Relaxed structures from a DFT study of BuSH adsorbed on bare monoclinic WO3(001)

They can include metastable forms and reference structures, such as a clean host or a free molecule. Learned potentials proposed many of the starting structures, and made any amorphous part.

A slab (C4H10O96SW32), relaxed in r2SCAN+rVV10 with the first 64 atoms held:
143
Lattice="10.4162 0 0 -0.0416 10.4161 0 0 0 37" pbc="T T F"
O 4.424 1.112 5
O 9.318 1.441 5.007
O 9.612 6.32 5
O 4.089 6.649 5.007
W 4.149 1.048 6.661
W 9.277 1.123 6.662
O 8.126 4.812 6.746
O 2.88 4.854 6.699
W 4.048 6.331 6.662
W 9.336 6.256 6.661
O 2.897 10.02 6.746
O 8.067 10.062 6.699
O 2.665 2.281 6.782
O 5.561 5.127 6.781
O 7.852 7.489 6.782
O 0.332 10.335 6.781
O 7.856 2.3 7.171
O 0.109 2.528 7.24
O 5.28 2.561 7.194
O 0.368 5.108 7.168
O 2.628 7.508 7.171
O 5.297 7.737 7.24
O 0.051 7.769 7.194
O 5.555 10.316 7.168
W 1.564 3.659 7.407
W 6.673 3.763 7.408
W 6.751 8.867 7.407
W 1.444 8.971 7.408
O 9.296 0.739 8.964
O 3.805 1.02 8.976
O 4.067 5.947 8.964
O 8.992 6.228 8.976
O 1.916 3.687 9.095
O 6.723 4.072 9.104
O 7.103 8.895 9.095
O 1.494 9.28 9.104
W 4.215 0.994 10.665
W 9.344 1.102 10.664
O 0.459 2.131 10.727
O 5.624 2.179 10.667
O 8.207 2.538 10.728
O 0.05 4.708 10.725
W 9.402 6.202 10.665
W 4.115 6.31 10.664
O 5.646 7.339 10.727
O 0.395 7.387 10.667
O 2.978 7.746 10.728
O 5.237 9.916 10.725
O 3.039 2.491 11.233
O 5.211 4.751 11.222
O 2.626 5.152 11.223
O 8.226 7.699 11.233
O -0.018 9.959 11.222
O 7.813 10.36 11.223
W 1.601 3.622 11.293
W 6.707 3.693 11.293
O 7.883 5.107 11.284
W 6.788 8.83 11.293
W 1.478 8.902 11.293
O 2.654 10.315 11.284
O 4.554 1.029 12.857
O 9.432 1.367 12.868
O 9.741 6.237 12.857
O 4.203 6.575 12.868
O 6.733 3.258 12.978
O 1.198 3.592 12.988
O 1.508 8.464 12.977
O 6.383 8.802 12.986
W 9.458 0.918 14.547
W 4.146 0.994 14.549
W 9.328 6.204 14.547
O 8.25 9.922 14.536
O 2.719 2.137 14.605
O 3.057 4.726 14.559
O 8.315 4.674 14.609
W 4.227 6.136 14.562
O 7.9 7.344 14.597
O 3.09 9.886 14.619
O 0.513 10.296 14.618
O 5.733 5.088 14.653
O 7.962 2.078 15.095
O 5.291 2.497 15.126
O 0.474 5.127 15.12
O 2.732 7.304 15.109
O 0.06 7.704 15.12
O 5.673 10.345 15.113
O 0.126 2.442 15.181
W 6.82 3.511 15.176
W 1.528 3.626 15.168
O 5.317 7.663 15.181
W 1.584 8.727 15.18
W 6.72 8.839 15.172
O 9.428 0.518 16.72
O 3.838 0.937 16.746
O 8.998 6.163 16.726
O 4.19 5.812 16.767
O 1.947 3.597 16.858
O 6.916 3.848 16.881
O 7.15 8.83 16.859
O 1.635 9.101 16.88
W 9.519 0.835 18.414
W 4.179 0.97 18.437
W 9.364 6.188 18.411
W 4.3 6.077 18.49
O 0.493 2.033 18.569
O 5.672 2.041 18.627
O 0.115 4.702 18.62
O 0.424 7.282 18.588
O 5.713 7.262 18.58
O 3.094 7.569 18.645
O 8.349 2.321 18.702
O 5.313 9.9 18.67
O 5.379 4.626 18.946
O 3.1 2.366 19.035
O 8.293 7.572 19.048
W 1.582 3.588 19.113
O 2.765 5.024 19.056
O 8.042 4.998 19.136
W 6.788 8.802 19.149
O 0.13 9.89 19.062
O 7.983 10.249 19.096
W 6.921 3.483 19.151
W 1.687 8.692 19.164
O 2.81 10.208 19.161
O 6.842 3.233 20.825
O 1.271 3.482 20.777
O 1.633 8.354 20.819
O 6.509 8.691 20.815
H 4.137 4.023 21.025
H 5.783 6.17 21.348
S 4.454 6.374 21.294
H 3.543 1.95 21.68
C 3.939 4.715 21.842
H 2.858 4.795 21.96
H 5.221 1.703 22.201
C 4.187 1.781 22.547
H 3.901 0.819 22.975
H 5.678 4.165 22.964
C 4.599 4.252 23.127
C 4.037 2.899 23.577
H 2.979 3.018 23.833
H 4.446 4.995 23.914
H 4.548 2.613 24.5

A slab (C4H10O96SW32), relaxed in r2SCAN+rVV10 with the first 64 atoms held:
143
Lattice="10.4162 0 0 -0.0416 10.4161 0 0 0 37" pbc="T T F"
O 4.424 1.112 5
O 9.318 1.441 5.007
O 9.612 6.32 5
O 4.089 6.649 5.007
W 4.149 1.048 6.661
W 9.277 1.123 6.662
O 8.126 4.812 6.746
O 2.88 4.854 6.699
W 4.048 6.331 6.662
W 9.336 6.256 6.661
O 2.897 10.02 6.746
O 8.067 10.062 6.699
O 2.665 2.281 6.782
O 5.561 5.127 6.781
O 7.852 7.489 6.782
O 0.332 10.335 6.781
O 7.856 2.3 7.171
O 0.109 2.528 7.24
O 5.28 2.561 7.194
O 0.368 5.108 7.168
O 2.628 7.508 7.171
O 5.297 7.737 7.24
O 0.051 7.769 7.194
O 5.555 10.316 7.168
W 1.564 3.659 7.407
W 6.673 3.763 7.408
W 6.751 8.867 7.407
W 1.444 8.971 7.408
O 9.296 0.739 8.964
O 3.805 1.02 8.976
O 4.067 5.947 8.964
O 8.992 6.228 8.976
O 1.916 3.687 9.095
O 6.723 4.072 9.104
O 7.103 8.895 9.095
O 1.494 9.28 9.104
W 4.215 0.994 10.665
W 9.344 1.102 10.664
O 0.459 2.131 10.727
O 5.624 2.179 10.667
O 8.207 2.538 10.728
O 0.05 4.708 10.725
W 9.402 6.202 10.665
W 4.115 6.31 10.664
O 5.646 7.339 10.727
O 0.395 7.387 10.667
O 2.978 7.746 10.728
O 5.237 9.916 10.725
O 3.039 2.491 11.233
O 5.211 4.751 11.222
O 2.626 5.152 11.223
O 8.226 7.699 11.233
O -0.018 9.959 11.222
O 7.813 10.36 11.223
W 1.601 3.622 11.293
W 6.707 3.693 11.293
O 7.883 5.107 11.284
W 6.788 8.83 11.293
W 1.478 8.902 11.293
O 2.654 10.315 11.284
O 4.554 1.029 12.857
O 9.432 1.367 12.868
O 9.741 6.237 12.857
O 4.203 6.575 12.868
O 6.737 3.252 12.978
O 1.201 3.596 12.989
O 1.515 8.458 12.976
O 6.381 8.803 12.985
W 9.469 0.912 14.545
W 4.147 0.996 14.55
W 9.326 6.207 14.547
O 8.247 9.924 14.535
O 2.72 2.137 14.603
O 3.06 4.729 14.577
O 8.317 4.674 14.603
O 5.737 5.086 14.631
W 4.239 6.135 14.561
O 7.901 7.348 14.592
O 3.094 9.884 14.618
O 0.519 10.29 14.597
O 7.969 2.079 15.117
O 5.295 2.497 15.124
O 0.471 5.126 15.126
O 2.739 7.299 15.123
O 0.065 7.703 15.117
O 5.673 10.345 15.115
O 0.127 2.438 15.173
W 6.827 3.508 15.171
W 1.528 3.628 15.168
O 5.319 7.661 15.178
W 1.593 8.721 15.176
W 6.722 8.843 15.175
O 9.466 0.48 16.699
O 8.982 6.178 16.717
O 3.841 0.935 16.753
O 4.245 5.801 16.794
O 1.94 3.578 16.856
O 6.897 3.886 16.87
O 7.142 8.831 16.863
O 1.641 9.105 16.875
W 9.519 0.813 18.391
W 4.182 0.994 18.444
W 9.366 6.21 18.398
W 4.31 6.056 18.519
O 0.484 2.025 18.599
O 5.665 2.08 18.584
O 8.356 2.331 18.571
O 0.121 4.71 18.591
O 0.434 7.281 18.56
O 5.708 7.279 18.642
O 3.094 7.554 18.641
O 5.326 9.928 18.713
O 3.078 2.353 19.041
O 5.418 4.656 19.029
O 2.778 4.996 19.022
O 8.302 7.587 19.044
O 0.138 9.877 19.043
W 6.965 3.478 19.115
W 1.556 3.589 19.109
O 8.069 5.001 19.137
W 1.7 8.696 19.147
O 7.991 10.267 19.084
W 6.781 8.807 19.174
O 2.818 10.196 19.155
O 6.964 3.125 20.772
O 1.246 3.537 20.776
O 1.622 8.349 20.804
O 6.563 8.73 20.847
H 4.325 3.599 20.905
H 5.003 1.235 21.19
S 4.23 6.556 21.313
H 2.923 6.301 21.5
H 3.359 1.23 21.874
C 4.199 3.822 21.965
H 5.948 5.104 22.016
C 4.421 1.317 22.118
H 3.124 3.923 22.13
C 4.886 5.139 22.267
H 4.7 0.464 22.736
C 4.731 2.65 22.793
H 5.812 2.743 22.921
H 4.799 5.417 23.319
H 4.288 2.674 23.793

A slab (C4H10O96SW32), relaxed in r2SCAN+rVV10 with the first 64 atoms held:
143
Lattice="10.4162 0 0 -0.0416 10.4161 0 0 0 37" pbc="T T F"
O 4.424 1.112 5
O 9.318 1.441 5.007
O 9.612 6.32 5
O 4.089 6.649 5.007
W 4.149 1.048 6.661
W 9.277 1.123 6.662
O 8.126 4.812 6.746
O 2.88 4.854 6.699
W 4.048 6.331 6.662
W 9.336 6.256 6.661
O 2.897 10.02 6.746
O 8.067 10.062 6.699
O 2.665 2.281 6.782
O 5.561 5.127 6.781
O 7.852 7.489 6.782
O 0.332 10.335 6.781
O 7.856 2.3 7.171
O 0.109 2.528 7.24
O 5.28 2.561 7.194
O 0.368 5.108 7.168
O 2.628 7.508 7.171
O 5.297 7.737 7.24
O 0.051 7.769 7.194
O 5.555 10.316 7.168
W 1.564 3.659 7.407
W 6.673 3.763 7.408
W 6.751 8.867 7.407
W 1.444 8.971 7.408
O 9.296 0.739 8.964
O 3.805 1.02 8.976
O 4.067 5.947 8.964
O 8.992 6.228 8.976
O 1.916 3.687 9.095
O 6.723 4.072 9.104
O 7.103 8.895 9.095
O 1.494 9.28 9.104
W 4.215 0.994 10.665
W 9.344 1.102 10.664
O 0.459 2.131 10.727
O 5.624 2.179 10.667
O 8.207 2.538 10.728
O 0.05 4.708 10.725
W 9.402 6.202 10.665
W 4.115 6.31 10.664
O 5.646 7.339 10.727
O 0.395 7.387 10.667
O 2.978 7.746 10.728
O 5.237 9.916 10.725
O 3.039 2.491 11.233
O 5.211 4.751 11.222
O 2.626 5.152 11.223
O 8.226 7.699 11.233
O -0.018 9.959 11.222
O 7.813 10.36 11.223
W 1.601 3.622 11.293
W 6.707 3.693 11.293
O 7.883 5.107 11.284
W 6.788 8.83 11.293
W 1.478 8.902 11.293
O 2.654 10.315 11.284
O 4.554 1.029 12.857
O 9.432 1.367 12.868
O 9.741 6.237 12.857
O 4.203 6.575 12.868
O 6.742 3.25 12.976
O 1.191 3.594 12.985
O 1.508 8.465 12.978
O 6.383 8.805 12.988
W 4.137 1 14.546
O 3.058 4.716 14.529
W 4.234 6.12 14.546
W 9.329 6.207 14.548
W 9.461 0.926 14.562
O 2.71 2.138 14.588
O 8.318 4.678 14.619
O 5.744 5.082 14.602
O 7.904 7.35 14.592
O 3.085 9.884 14.612
O 8.242 9.938 14.562
O 0.503 10.294 14.646
O 7.965 2.093 15.12
O 5.29 2.495 15.114
O 0.481 5.135 15.117
O 2.739 7.286 15.11
O 0.065 7.703 15.12
O 5.655 10.335 15.126
O 0.129 2.451 15.183
W 6.817 3.516 15.177
W 1.53 3.634 15.169
O 5.317 7.645 15.182
W 1.596 8.717 15.177
W 6.713 8.838 15.166
O 3.798 0.977 16.728
O 4.226 5.688 16.702
O 9.012 6.162 16.732
O 9.438 0.587 16.793
O 1.967 3.619 16.854
O 6.856 3.892 16.878
O 7.143 8.806 16.852
O 1.672 9.072 16.878
W 4.163 0.989 18.414
W 4.303 6.029 18.393
W 9.36 6.192 18.42
W 9.543 0.847 18.516
O 5.685 7.239 18.542
O 0.515 2.067 18.598
O 5.644 2.079 18.61
O 8.316 2.351 18.636
O 0.128 4.708 18.642
O 0.437 7.265 18.606
O 3.13 7.527 18.63
O 5.312 9.922 18.585
O 8.277 7.569 19.029
O 0.174 9.843 19.007
O 3.091 2.365 19.056
W 1.592 3.61 19.144
O 5.368 4.683 19.069
O 2.803 5.047 19.074
O 8.044 4.995 19.133
W 1.717 8.669 19.145
W 6.755 8.8 19.097
O 2.832 10.193 19.138
O 7.962 10.22 19.075
W 6.927 3.476 19.151
O 6.912 3.158 20.819
O 1.308 3.556 20.81
O 1.691 8.348 20.805
O 6.41 8.691 20.754
H 9.255 8.785 21.047
S 9.75 1.27 21.29
H 8.952 2.348 21.421
H 8.679 6.414 21.592
H 7.701 0.092 21.794
C 9.301 9.114 22.088
C 8.711 0.074 22.2
H 10.363 9.173 22.34
H 10.147 6.57 22.572
C 9.058 6.662 22.589
H 7.542 8.159 22.892
C 8.628 8.072 22.977
H 8.689 0.419 23.235
H 8.665 5.913 23.278
H 8.883 8.268 24.024

A slab (C4H10O96SW32), relaxed in r2SCAN+rVV10 with the first 64 atoms held:
143
Lattice="10.4162 0 0 -0.0416 10.4161 0 0 0 37" pbc="T T F"
O 4.424 1.112 5
O 9.318 1.441 5.007
O 9.612 6.32 5
O 4.089 6.649 5.007
W 4.149 1.048 6.661
W 9.277 1.123 6.662
O 8.126 4.812 6.746
O 2.88 4.854 6.699
W 4.048 6.331 6.662
W 9.336 6.256 6.661
O 2.897 10.02 6.746
O 8.067 10.062 6.699
O 2.665 2.281 6.782
O 5.561 5.127 6.781
O 7.852 7.489 6.782
O 0.332 10.335 6.781
O 7.856 2.3 7.171
O 0.109 2.528 7.24
O 5.28 2.561 7.194
O 0.368 5.108 7.168
O 2.628 7.508 7.171
O 5.297 7.737 7.24
O 0.051 7.769 7.194
O 5.555 10.316 7.168
W 1.564 3.659 7.407
W 6.673 3.763 7.408
W 6.751 8.867 7.407
W 1.444 8.971 7.408
O 9.296 0.739 8.964
O 3.805 1.02 8.976
O 4.067 5.947 8.964
O 8.992 6.228 8.976
O 1.916 3.687 9.095
O 6.723 4.072 9.104
O 7.103 8.895 9.095
O 1.494 9.28 9.104
W 4.215 0.994 10.665
W 9.344 1.102 10.664
O 0.459 2.131 10.727
O 5.624 2.179 10.667
O 8.207 2.538 10.728
O 0.05 4.708 10.725
W 9.402 6.202 10.665
W 4.115 6.31 10.664
O 5.646 7.339 10.727
O 0.395 7.387 10.667
O 2.978 7.746 10.728
O 5.237 9.916 10.725
O 3.039 2.491 11.233
O 5.211 4.751 11.222
O 2.626 5.152 11.223
O 8.226 7.699 11.233
O -0.018 9.959 11.222
O 7.813 10.36 11.223
W 1.601 3.622 11.293
W 6.707 3.693 11.293
O 7.883 5.107 11.284
W 6.788 8.83 11.293
W 1.478 8.902 11.293
O 2.654 10.315 11.284
O 4.554 1.029 12.857
O 9.432 1.367 12.868
O 9.741 6.237 12.857
O 4.203 6.575 12.868
O 6.747 3.245 12.976
O 1.199 3.595 12.987
O 1.514 8.451 12.974
O 6.392 8.798 12.989
W 9.479 0.911 14.546
W 4.144 0.993 14.546
W 4.248 6.121 14.547
O 2.716 2.136 14.585
O 3.069 4.717 14.556
O 8.33 4.671 14.623
O 5.75 5.079 14.6
W 9.345 6.2 14.562
O 7.916 7.339 14.632
O 3.096 9.875 14.595
O 8.252 9.927 14.555
O 0.522 10.285 14.594
O 7.976 2.077 15.126
O 5.297 2.49 15.116
O 0.494 5.125 15.119
O 2.749 7.287 15.126
O 0.076 7.701 15.124
O 5.664 10.336 15.118
O 0.136 2.439 15.18
W 6.832 3.502 15.164
W 1.541 3.623 15.175
O 5.324 7.648 15.174
W 1.607 8.713 15.174
W 6.723 8.837 15.175
O 9.51 0.5 16.718
O 3.772 0.946 16.71
O 4.26 5.738 16.725
O 9.076 6.14 16.8
O 1.968 3.589 16.863
O 6.875 3.886 16.862
O 7.123 8.827 16.866
O 1.664 9.111 16.868
W 9.545 0.822 18.412
W 4.17 0.993 18.389
W 4.304 6.035 18.424
O 5.664 2.071 18.483
W 9.389 6.21 18.516
O 8.361 2.311 18.59
O 0.179 4.697 18.643
O 0.452 7.318 18.567
O 3.116 7.535 18.626
O 5.32 9.935 18.62
O 0.513 2.034 18.653
O 5.663 7.261 18.679
O 5.388 4.663 19.033
O 8.239 7.586 19.01
O 3.126 2.368 19.056
W 6.931 3.45 19.09
W 1.594 3.592 19.149
O 8.046 4.941 19.103
O 2.82 5.037 19.087
W 6.766 8.83 19.145
O 0.163 9.884 19.073
O 2.837 10.207 19.134
O 8.005 10.251 19.068
W 1.724 8.69 19.15
O 6.857 3.066 20.741
O 1.328 3.547 20.825
O 1.71 8.356 20.807
O 6.492 8.812 20.814
H 6.91 6.03 21.023
S 9.821 6.383 21.298
H 0.457 5.553 21.436
H 4.508 5.559 21.533
H 8.575 4.367 21.777
C 7.225 6.044 22.071
C 8.583 5.375 22.188
H 7.306 7.098 22.349
C 4.762 5.877 22.55
H 4.707 6.968 22.587
H 6.199 4.292 22.797
C 6.152 5.376 22.926
H 8.915 5.335 23.228
H 3.993 5.475 23.212
H 6.351 5.58 23.983

A slab (C4H10O96SW32), relaxed in r2SCAN+rVV10 with the first 64 atoms held:
143
Lattice="10.4162 0 0 -0.0416 10.4161 0 0 0 37" pbc="T T F"
O 4.424 1.112 5
O 9.318 1.441 5.007
O 9.612 6.32 5
O 4.089 6.649 5.007
W 4.149 1.048 6.661
W 9.277 1.123 6.662
O 8.126 4.812 6.746
O 2.88 4.854 6.699
W 4.048 6.331 6.662
W 9.336 6.256 6.661
O 2.897 10.02 6.746
O 8.067 10.062 6.699
O 2.665 2.281 6.782
O 5.561 5.127 6.781
O 7.852 7.489 6.782
O 0.332 10.335 6.781
O 7.856 2.3 7.171
O 0.109 2.528 7.24
O 5.28 2.561 7.194
O 0.368 5.108 7.168
O 2.628 7.508 7.171
O 5.297 7.737 7.24
O 0.051 7.769 7.194
O 5.555 10.316 7.168
W 1.564 3.659 7.407
W 6.673 3.763 7.408
W 6.751 8.867 7.407
W 1.444 8.971 7.408
O 9.296 0.739 8.964
O 3.805 1.02 8.976
O 4.067 5.947 8.964
O 8.992 6.228 8.976
O 1.916 3.687 9.095
O 6.723 4.072 9.104
O 7.103 8.895 9.095
O 1.494 9.28 9.104
W 4.215 0.994 10.665
W 9.344 1.102 10.664
O 0.459 2.131 10.727
O 5.624 2.179 10.667
O 8.207 2.538 10.728
O 0.05 4.708 10.725
W 9.402 6.202 10.665
W 4.115 6.31 10.664
O 5.646 7.339 10.727
O 0.395 7.387 10.667
O 2.978 7.746 10.728
O 5.237 9.916 10.725
O 3.039 2.491 11.233
O 5.211 4.751 11.222
O 2.626 5.152 11.223
O 8.226 7.699 11.233
O -0.018 9.959 11.222
O 7.813 10.36 11.223
W 1.601 3.622 11.293
W 6.707 3.693 11.293
O 7.883 5.107 11.284
W 6.788 8.83 11.293
W 1.478 8.902 11.293
O 2.654 10.315 11.284
O 4.554 1.029 12.857
O 9.432 1.367 12.868
O 9.741 6.237 12.857
O 4.203 6.575 12.868
O 6.736 3.253 12.977
O 1.207 3.587 12.989
O 1.509 8.462 12.977
O 6.392 8.797 12.989
W 9.464 0.922 14.55
W 4.157 0.984 14.553
O 2.728 2.13 14.63
O 3.067 4.718 14.559
O 8.321 4.67 14.607
O 5.742 5.085 14.625
W 4.235 6.13 14.55
W 9.341 6.192 14.55
O 7.912 7.339 14.616
O 3.095 9.88 14.614
O 8.254 9.926 14.557
O 0.514 10.293 14.623
O 7.97 2.086 15.113
O 5.297 2.49 15.128
O 0.489 5.127 15.107
O 2.74 7.293 15.112
O 0.066 7.699 15.128
O 5.68 10.334 15.113
O 0.133 2.444 15.179
W 6.82 3.513 15.181
W 1.541 3.621 15.181
O 5.32 7.652 15.181
W 1.59 8.72 15.179
W 6.73 8.826 15.179
O 9.452 0.552 16.728
O 4.225 5.759 16.74
O 9.027 6.114 16.739
O 3.862 0.906 16.762
O 1.939 3.615 16.873
O 6.88 3.884 16.879
O 7.141 8.803 16.871
O 1.655 9.091 16.878
W 9.501 0.86 18.425
W 4.273 6.061 18.438
W 9.38 6.161 18.427
W 4.199 0.952 18.455
O 5.658 2.084 18.601
O 0.425 7.293 18.564
O 0.475 2.061 18.657
O 8.321 2.325 18.666
O 0.156 4.719 18.709
O 5.676 7.253 18.67
O 3.098 7.529 18.681
O 5.355 9.906 18.674
O 3.088 2.344 19.023
O 0.152 9.909 19.047
O 5.376 4.69 19.069
O 2.818 5.021 19.105
O 8.056 4.981 19.141
O 8.298 7.55 19.056
O 8.006 10.23 19.089
W 6.896 3.493 19.175
W 1.613 3.569 19.185
W 1.659 8.697 19.161
W 6.807 8.775 19.17
O 2.832 10.174 19.153
O 6.868 3.179 20.834
O 1.575 8.368 20.814
O 6.553 8.723 20.843
H 4.926 0.674 20.88
O 1.372 3.48 20.853
H 4.126 2.18 21.437
H 4.124 8.87 21.74
H 2.547 0.344 21.817
C 4.514 1.211 21.753
C 3.45 0.363 22.434
H 5.38 1.403 22.388
C 3.846 9.338 22.692
H 6.057 7.287 22.767
H 3.007 8.761 23.084
H 5.897 9.763 23.289
H 3.164 0.84 23.378
C 5.021 9.226 23.652
S 5.521 7.508 23.979
H 4.761 9.633 24.632
